Relaxed structures from a DFT study of NH2 adsorbed on hydroxylated monoclinic HfO2(-111), with 2.3 terminal OH and 2.3 bridging OH per nm²

They can include metastable forms and reference structures, such as a clean host or a free molecule. Learned potentials proposed many of the starting structures, and made any amorphous part.

A slab (H14Hf36NO78, net moment 1 μB), relaxed in r2SCAN+rVV10 with the first 45 atoms held:
129
Lattice="11.8704 0 0 -4.9449 11.0328 0 0 0 28" pbc="T T F"
H 5.751 0.775 5.004
H 0.148 4.439 5
H 6.411 8.122 5.001
O 6.536 0.742 5.556
O 0.933 4.409 5.553
O 7.196 8.091 5.554
H 7.313 2.317 5.789
H 1.708 5.995 5.787
H -3.897 9.674 5.787
O 7.827 3.063 6.194
O 2.221 6.74 6.193
O -3.384 10.418 6.194
O 10.59 0.437 6.717
O 4.985 4.115 6.717
O -0.62 7.793 6.717
O 4.18 0.523 6.891
O -1.425 4.201 6.891
O 4.84 7.878 6.891
O 1.743 1.992 7.309
Hf 9.5 2.307 7.263
O 8.008 5.67 7.308
Hf 3.895 5.984 7.263
O 2.403 9.348 7.307
Hf -1.71 9.662 7.263
Hf 6.26 0.164 7.485
O 8.253 0.694 7.528
Hf 3.756 2.563 7.468
Hf 0.655 3.841 7.484
O 2.648 4.372 7.528
Hf -1.849 6.241 7.467
Hf 6.92 7.519 7.484
O -2.957 8.05 7.527
Hf 4.416 9.918 7.467
Hf 0.508 0.409 7.787
Hf 6.774 4.087 7.787
Hf 1.168 7.764 7.787
O 5.817 2.115 8.188
O 0.213 5.793 8.187
O 6.478 9.47 8.187
O -0.555 2.245 8.378
O 5.71 5.923 8.378
O 0.104 9.6 8.378
O 8.502 3.201 8.729
O 2.897 6.879 8.728
O -2.708 10.556 8.728
O 3.696 2.757 9.434
O -1.909 6.439 9.433
O 4.361 10.121 9.435
O 6.609 0.147 9.793
O 1.008 3.821 9.784
O 7.274 7.505 9.789
O 0.206 0.297 9.938
O 6.47 3.976 9.937
O 0.864 7.658 9.941
Hf 5.492 1.975 10.295
Hf -0.112 5.652 10.29
Hf 6.151 9.334 10.296
Hf -0.269 2.273 10.544
Hf 5.996 5.953 10.544
O 4.226 0.412 10.633
O -1.379 4.087 10.619
O 4.887 7.769 10.62
Hf 0.39 9.633 10.581
O 9.624 1.68 10.674
O 4.02 5.36 10.67
Hf 2.904 7.177 10.749
O -1.589 9.033 10.68
Hf 8.511 3.492 10.751
Hf -2.692 10.848 10.754
Hf 8.358 0.118 10.986
Hf 2.756 3.8 10.977
Hf -2.85 7.469 10.982
O 1.771 1.787 11.358
O 8.034 5.466 11.355
O 2.436 9.154 11.352
O 7.233 1.952 11.508
O 1.63 5.633 11.494
O -3.971 9.31 11.512
O 4.555 3.012 11.841
O -1.056 6.675 11.836
O 5.214 10.364 11.846
O -0.286 2.522 12.577
O 5.983 6.205 12.576
O 0.368 9.859 12.612
O 8.802 3.518 12.924
O 3.195 7.194 12.916
O -2.395 10.878 12.957
O 2.42 3.674 13.061
O -3.186 7.324 13.076
O 3.089 11.018 13.083
Hf 1.467 1.684 13.505
Hf 7.734 5.355 13.51
Hf 2.115 9.033 13.506
O -0.006 5.048 13.729
O 6.261 8.745 13.738
O 5.591 1.401 13.777
Hf 7.589 1.924 13.811
Hf 4.493 3.235 13.8
Hf 1.986 5.601 13.8
Hf -1.102 6.855 13.796
Hf -3.624 9.276 13.789
Hf 5.152 10.563 13.808
O 0.246 0.088 14.018
Hf -1.263 3.453 14.038
O 6.511 3.776 14.008
Hf 5.001 7.147 14.03
O 0.903 7.429 14.019
Hf -0.613 10.868 14.127
O 9.665 1.563 14.414
O 4.054 5.252 14.414
O -1.554 8.854 14.387
O 3.247 1.734 14.549
O -2.341 5.329 14.577
O 3.933 9.013 14.564
O 0.417 2.708 15.102
O 6.679 6.392 15.098
O 1.153 10.056 15.088
H 0.935 3.463 15.492
H 7.187 7.15 15.489
H 1.656 10.802 15.503
O 7.326 1.351 15.749
O 1.697 4.999 15.728
O -3.893 8.692 15.74
H -3.069 8.503 16.196
N -1.326 10.515 16.24
H 8.133 1.315 16.269
H 2.493 4.952 16.264
H -2.248 10.684 16.64
H -0.804 9.868 16.827

A slab (H14Hf36NO78, net moment 1 μB), relaxed in r2SCAN+rVV10 with the first 45 atoms held:
129
Lattice="11.8704 0 0 -4.9449 11.0328 0 0 0 28" pbc="T T F"
H 5.751 0.775 5.004
H 0.148 4.439 5
H 6.411 8.122 5.001
O 6.536 0.742 5.556
O 0.933 4.409 5.553
O 7.196 8.091 5.554
H 7.313 2.317 5.789
H 1.708 5.995 5.787
H -3.897 9.674 5.787
O 7.827 3.063 6.194
O 2.221 6.74 6.193
O -3.384 10.418 6.194
O 10.59 0.437 6.717
O 4.985 4.115 6.717
O -0.62 7.793 6.717
O 4.18 0.523 6.891
O -1.425 4.201 6.891
O 4.84 7.878 6.891
O 1.743 1.992 7.309
Hf 9.5 2.307 7.263
O 8.008 5.67 7.308
Hf 3.895 5.984 7.263
O 2.403 9.348 7.307
Hf -1.71 9.662 7.263
Hf 6.26 0.164 7.485
O 8.253 0.694 7.528
Hf 3.756 2.563 7.468
Hf 0.655 3.841 7.484
O 2.648 4.372 7.528
Hf -1.849 6.241 7.467
Hf 6.92 7.519 7.484
O -2.957 8.05 7.527
Hf 4.416 9.918 7.467
Hf 0.508 0.409 7.787
Hf 6.774 4.087 7.787
Hf 1.168 7.764 7.787
O 5.817 2.115 8.188
O 0.213 5.793 8.187
O 6.478 9.47 8.187
O -0.555 2.245 8.378
O 5.71 5.923 8.378
O 0.104 9.6 8.378
O 8.502 3.201 8.729
O 2.897 6.879 8.728
O -2.708 10.556 8.728
O 3.7 2.766 9.436
O -1.909 6.435 9.433
O 4.356 10.117 9.433
O 6.614 0.15 9.789
O 1.004 3.825 9.794
O 7.273 7.498 9.784
O 0.204 0.302 9.941
O 6.472 3.975 9.938
O 0.865 7.653 9.936
Hf 5.49 1.979 10.296
Hf -0.113 5.652 10.295
Hf 6.153 9.329 10.29
Hf 5.996 5.95 10.544
Hf 0.391 9.63 10.544
O 4.227 0.414 10.62
Hf -0.271 2.278 10.581
O -1.379 4.089 10.634
O 4.886 7.765 10.619
O 9.621 1.678 10.68
O 4.019 5.357 10.674
O -1.585 9.038 10.671
Hf -2.701 10.854 10.749
Hf 8.518 3.492 10.755
Hf 2.906 7.17 10.751
Hf 8.36 0.114 10.982
Hf 2.752 3.796 10.987
Hf -2.849 7.477 10.977
O 1.776 1.798 11.353
O 8.036 5.465 11.358
O 2.428 9.143 11.355
O 7.239 1.955 11.513
O 1.628 5.629 11.508
O -3.975 9.311 11.494
O 4.554 3.009 11.847
O -1.05 6.689 11.841
O 5.209 10.353 11.836
O -0.293 2.504 12.612
O 5.979 6.199 12.577
O 0.377 9.882 12.576
O 3.197 7.195 12.924
O -2.41 10.872 12.916
O 8.815 3.523 12.957
O 2.429 3.663 13.083
O -3.185 7.352 13.061
O 3.079 11.001 13.076
Hf 1.454 1.678 13.506
Hf 7.732 5.362 13.505
Hf 2.129 9.033 13.51
O 5.6 1.39 13.738
O 6.258 8.725 13.729
Hf 7.586 1.92 13.789
Hf 4.492 3.208 13.809
O -0.015 5.079 13.777
Hf 1.983 5.602 13.811
Hf -1.112 6.912 13.799
Hf -3.619 9.279 13.8
Hf 5.163 10.533 13.795
O 0.242 0.073 14.019
O 6.511 3.766 14.018
Hf 5.002 7.131 14.038
O 0.906 7.453 14.008
Hf -0.604 10.825 14.03
Hf -1.273 3.514 14.127
O 9.655 1.499 14.387
O 4.059 5.241 14.415
O -1.551 8.93 14.413
O -2.358 5.412 14.55
O 3.273 1.658 14.564
O 3.924 9.006 14.577
O 0.492 2.701 15.089
O 6.682 6.385 15.102
O 1.073 10.07 15.097
H 0.996 3.447 15.504
H 7.2 7.141 15.492
H 1.582 10.827 15.49
O 7.316 1.336 15.739
O 1.72 5.03 15.749
O 7.962 8.676 15.728
H 8.14 1.15 16.197
N 9.882 3.163 16.24
H 2.528 4.995 16.269
H -3.112 8.629 16.263
H 8.96 3.34 16.64
H 10.398 2.511 16.827

A slab (H14Hf36NO78, net moment 1 μB), relaxed in r2SCAN+rVV10 with the first 45 atoms held:
129
Lattice="11.8704 0 0 -4.9449 11.0328 0 0 0 28" pbc="T T F"
H 5.751 0.775 5.004
H 0.148 4.439 5
H 6.411 8.122 5.001
O 6.536 0.742 5.556
O 0.933 4.409 5.553
O 7.196 8.091 5.554
H 7.313 2.317 5.789
H 1.708 5.995 5.787
H -3.897 9.674 5.787
O 7.827 3.063 6.194
O 2.221 6.74 6.193
O -3.384 10.418 6.194
O 10.59 0.437 6.717
O 4.985 4.115 6.717
O -0.62 7.793 6.717
O 4.18 0.523 6.891
O -1.425 4.201 6.891
O 4.84 7.878 6.891
O 1.743 1.992 7.309
Hf 9.5 2.307 7.263
O 8.008 5.67 7.308
Hf 3.895 5.984 7.263
O 2.403 9.348 7.307
Hf -1.71 9.662 7.263
Hf 6.26 0.164 7.485
O 8.253 0.694 7.528
Hf 3.756 2.563 7.468
Hf 0.655 3.841 7.484
O 2.648 4.372 7.528
Hf -1.849 6.241 7.467
Hf 6.92 7.519 7.484
O -2.957 8.05 7.527
Hf 4.416 9.918 7.467
Hf 0.508 0.409 7.787
Hf 6.774 4.087 7.787
Hf 1.168 7.764 7.787
O 5.817 2.115 8.188
O 0.213 5.793 8.187
O 6.478 9.47 8.187
O -0.555 2.245 8.378
O 5.71 5.923 8.378
O 0.104 9.6 8.378
O 8.502 3.201 8.729
O 2.897 6.879 8.728
O -2.708 10.556 8.728
O 3.699 2.768 9.434
O -1.909 6.449 9.438
O 4.362 10.12 9.434
O 6.613 0.147 9.783
O 1.005 3.83 9.791
O 7.281 7.503 9.797
O 0.205 0.296 9.941
O 6.47 3.978 9.939
O 0.867 7.656 9.941
Hf 5.491 1.976 10.294
Hf -0.13 5.667 10.318
Hf 6.158 9.329 10.298
Hf -0.268 2.28 10.543
Hf 6.002 5.958 10.545
Hf 0.392 9.632 10.545
O 4.222 0.415 10.612
O -1.385 4.087 10.617
O 4.886 7.769 10.614
O 9.625 1.68 10.675
O 4.019 5.36 10.675
Hf 2.908 7.174 10.747
O -1.582 9.038 10.687
Hf -2.7 10.849 10.75
Hf 8.509 3.493 10.752
Hf 8.363 0.119 10.98
Hf 2.754 3.796 10.979
Hf -2.827 7.461 11.016
O 1.768 1.797 11.349
O 8.031 5.468 11.365
O 2.434 9.152 11.352
O 7.232 1.946 11.502
O 1.634 5.63 11.513
O -3.969 9.301 11.519
O 4.547 3.005 11.846
O 5.211 10.36 11.849
O -1.059 6.664 11.876
O -0.279 2.538 12.577
O 5.977 6.212 12.577
O 0.391 9.912 12.572
O 8.795 3.508 12.914
O 3.205 7.208 12.915
O -2.416 10.9 12.914
O 2.417 3.657 13.082
O -3.185 7.328 13.121
O 3.087 11.017 13.082
Hf 1.467 1.685 13.505
Hf 7.724 5.348 13.512
Hf 2.137 9.048 13.499
O 5.595 1.396 13.746
O 6.248 8.749 13.746
Hf 7.587 1.924 13.806
Hf 4.491 3.211 13.807
O -0.011 5.069 13.787
Hf 1.983 5.607 13.771
Hf -3.627 9.292 13.801
Hf 5.152 10.569 13.812
Hf -1.15 6.887 13.922
O 0.238 0.099 14.008
Hf -1.268 3.466 14.036
O 6.5 3.768 14.012
Hf 5.005 7.148 14.036
O 0.916 7.461 13.956
Hf -0.609 10.833 14.022
O 9.661 1.567 14.415
O 4.045 5.243 14.401
O -1.567 8.97 14.394
O 3.258 1.672 14.574
O 9.492 5.288 14.58
O 3.917 9.023 14.579
O 0.415 2.707 15.107
O 6.67 6.387 15.103
O 1.058 10.054 15.11
H 0.932 3.446 15.507
H 7.189 7.138 15.497
H 1.576 10.806 15.504
O 7.302 1.319 15.731
O 7.959 8.681 15.729
O 1.731 5.074 15.757
N -0.344 6.978 16.071
H 2.568 5 16.225
H 8.097 1.277 16.27
H -3.122 8.633 16.274
H 0.331 6.268 16.388
H -0.131 7.876 16.504

A slab (H14Hf36NO78, net moment 1 μB), relaxed in r2SCAN+rVV10 with the first 45 atoms held:
129
Lattice="11.8704 0 0 -4.9449 11.0328 0 0 0 28" pbc="T T F"
H 5.751 0.775 5.004
H 0.148 4.439 5
H 6.411 8.122 5.001
O 6.536 0.742 5.556
O 0.933 4.409 5.553
O 7.196 8.091 5.554
H 7.313 2.317 5.789
H 1.708 5.995 5.787
H -3.897 9.674 5.787
O 7.827 3.063 6.194
O 2.221 6.74 6.193
O -3.384 10.418 6.194
O 10.59 0.437 6.717
O 4.985 4.115 6.717
O -0.62 7.793 6.717
O 4.18 0.523 6.891
O -1.425 4.201 6.891
O 4.84 7.878 6.891
O 1.743 1.992 7.309
Hf 9.5 2.307 7.263
O 8.008 5.67 7.308
Hf 3.895 5.984 7.263
O 2.403 9.348 7.307
Hf -1.71 9.662 7.263
Hf 6.26 0.164 7.485
O 8.253 0.694 7.528
Hf 3.756 2.563 7.468
Hf 0.655 3.841 7.484
O 2.648 4.372 7.528
Hf -1.849 6.241 7.467
Hf 6.92 7.519 7.484
O -2.957 8.05 7.527
Hf 4.416 9.918 7.467
Hf 0.508 0.409 7.787
Hf 6.774 4.087 7.787
Hf 1.168 7.764 7.787
O 5.817 2.115 8.188
O 0.213 5.793 8.187
O 6.478 9.47 8.187
O -0.555 2.245 8.378
O 5.71 5.923 8.378
O 0.104 9.6 8.378
O 8.502 3.201 8.729
O 2.897 6.879 8.728
O -2.708 10.556 8.728
O 3.7 2.766 9.436
O -1.909 6.435 9.433
O 4.356 10.117 9.433
O 6.614 0.15 9.789
O 1.004 3.825 9.794
O 7.273 7.498 9.784
O 0.204 0.302 9.941
O 6.472 3.975 9.938
O 0.865 7.653 9.936
Hf 5.49 1.979 10.296
Hf -0.113 5.652 10.295
Hf 6.153 9.329 10.29
Hf 5.996 5.95 10.544
Hf 0.391 9.63 10.545
O 4.227 0.414 10.62
Hf -0.27 2.278 10.581
O -1.379 4.089 10.634
O 4.886 7.765 10.619
O 9.622 1.678 10.68
O 4.019 5.357 10.674
O -1.585 9.038 10.671
Hf -2.701 10.854 10.749
Hf 8.518 3.493 10.755
Hf 2.906 7.17 10.751
Hf 8.361 0.114 10.982
Hf 2.753 3.796 10.987
Hf -2.849 7.477 10.977
O 1.776 1.798 11.353
O 8.036 5.465 11.359
O 2.428 9.143 11.355
O 7.239 1.955 11.512
O 1.628 5.629 11.508
O -3.975 9.311 11.494
O 4.554 3.009 11.847
O -1.05 6.689 11.841
O 5.209 10.353 11.836
O -0.292 2.504 12.612
O 5.979 6.199 12.577
O 0.378 9.883 12.576
O 3.197 7.196 12.924
O -2.41 10.872 12.916
O 8.815 3.523 12.957
O 2.429 3.663 13.083
O -3.185 7.352 13.061
O 3.079 11.002 13.076
Hf 1.455 1.678 13.506
Hf 7.733 5.362 13.505
Hf 2.13 9.033 13.51
O 5.601 1.39 13.739
O 6.259 8.726 13.729
Hf 7.587 1.921 13.789
Hf 4.492 3.208 13.809
O -0.014 5.079 13.777
Hf 1.984 5.602 13.81
Hf -1.112 6.912 13.799
Hf -3.619 9.279 13.8
Hf 5.163 10.533 13.796
O 0.243 0.074 14.019
O 6.511 3.766 14.018
Hf 5.002 7.131 14.038
O 0.906 7.453 14.007
Hf -0.604 10.825 14.03
Hf -1.273 3.514 14.127
O 9.656 1.499 14.387
O 4.06 5.241 14.415
O -1.551 8.93 14.414
O -2.358 5.412 14.55
O 3.273 1.658 14.564
O 3.925 9.007 14.577
O 0.493 2.701 15.088
O 6.683 6.386 15.102
O 1.073 10.07 15.098
H 0.996 3.448 15.502
H 7.201 7.142 15.492
H 1.582 10.826 15.491
O 7.32 1.338 15.74
O 1.721 5.029 15.748
O 7.962 8.675 15.728
H 8.145 1.153 16.195
N 9.884 3.163 16.241
H 2.529 4.993 16.267
H -3.112 8.629 16.263
H 8.962 3.339 16.641
H 10.403 2.513 16.828
